RaGeTe2 (P4/mmm)

This crystal was derived from RaTe (Fm-3m; itself a constructed crystal) by replacing 50% of the Ra by Ba in an ordered pattern, then replacing Ba by Ge.

Structure relaxed by r2SCAN in our DFT code. Relaxed separately: the hybrid HSE06 (our DFT code), PBEsol (our DFT code) and r2SCAN+SOC (our DFT code).

Computing times, on virtual CPUs of a shared AMD EPYC server
Method | k-points | One run
r2SCAN (our DFT code) | 8×8×6 | 68 s on 1 CPU
r2SCAN (VASP) | 8×8×6 | not given
PBEsol (our DFT code) | 8×8×6 | 51 s on 1 CPU
mBEEF (VASP) | 8×8×6 | not given
r2SCAN+SOC (our DFT code) | 8×8×6 | 62 s on 2 CPUs
HSE06 (our DFT code) | 8×8×6 | 54 s on 8 CPUs
One run is the wall time to compute the 4-atom cell from scratch, at fixed geometry with those k-points, plus any analysis of its bands, orbitals and charges, which differs between methods.

The crystal is tetragonal (P4/mmm). Its primitive cell in POSCAR format:
RaGeTe2
1.0
0 -3.4003 -3.4003
0 -3.4003 3.4003
-6.8 0 0
Te Ge Ra
2 1 1
Direct
0 0 0.5
0.5 0.5 0
0 0 0
0.5 0.5 0.5

Ra has 6 Te at 3.40 Å; Ge has 6 Te at 3.40 Å.

At 0 K, PBEsol finds it unstable, with imaginary vibration at the zone centre (down to 139i cm⁻¹).

Property | r2SCAN | HSE06 | PBEsol | r2SCAN+SOC
Band gap (eV) | 0.74 | 1.07 | 0.46 | 0.31
Formation energy (eV/atom) | −0.678 | −0.653 | −0.556 | −0.676
Volume per atom (Å³) | 39.31 | 38.74 | 37.41 | 39.26
Bulk modulus (GPa) | 34 | 35 | 36 | n/a
Harmonic-mean electron mass (m_e) | 0.157 | 0.154 | 0.137 | 0.132
Harmonic-mean hole mass (m_e) | 0.47 | 0.43 | 0.40 | 0.38
Shear modulus (GPa) | 16 | 17 | 16 | n/a
Debye temperature from elasticity (K) | 163 | 167 | 162 | n/a
Highest TO phonon at Γ (cm⁻¹) | n/a | 140 | 142 | n/a

In r2SCAN the gap is indirect; the valence edge is mainly Te p; the conduction edge is mainly Ge p.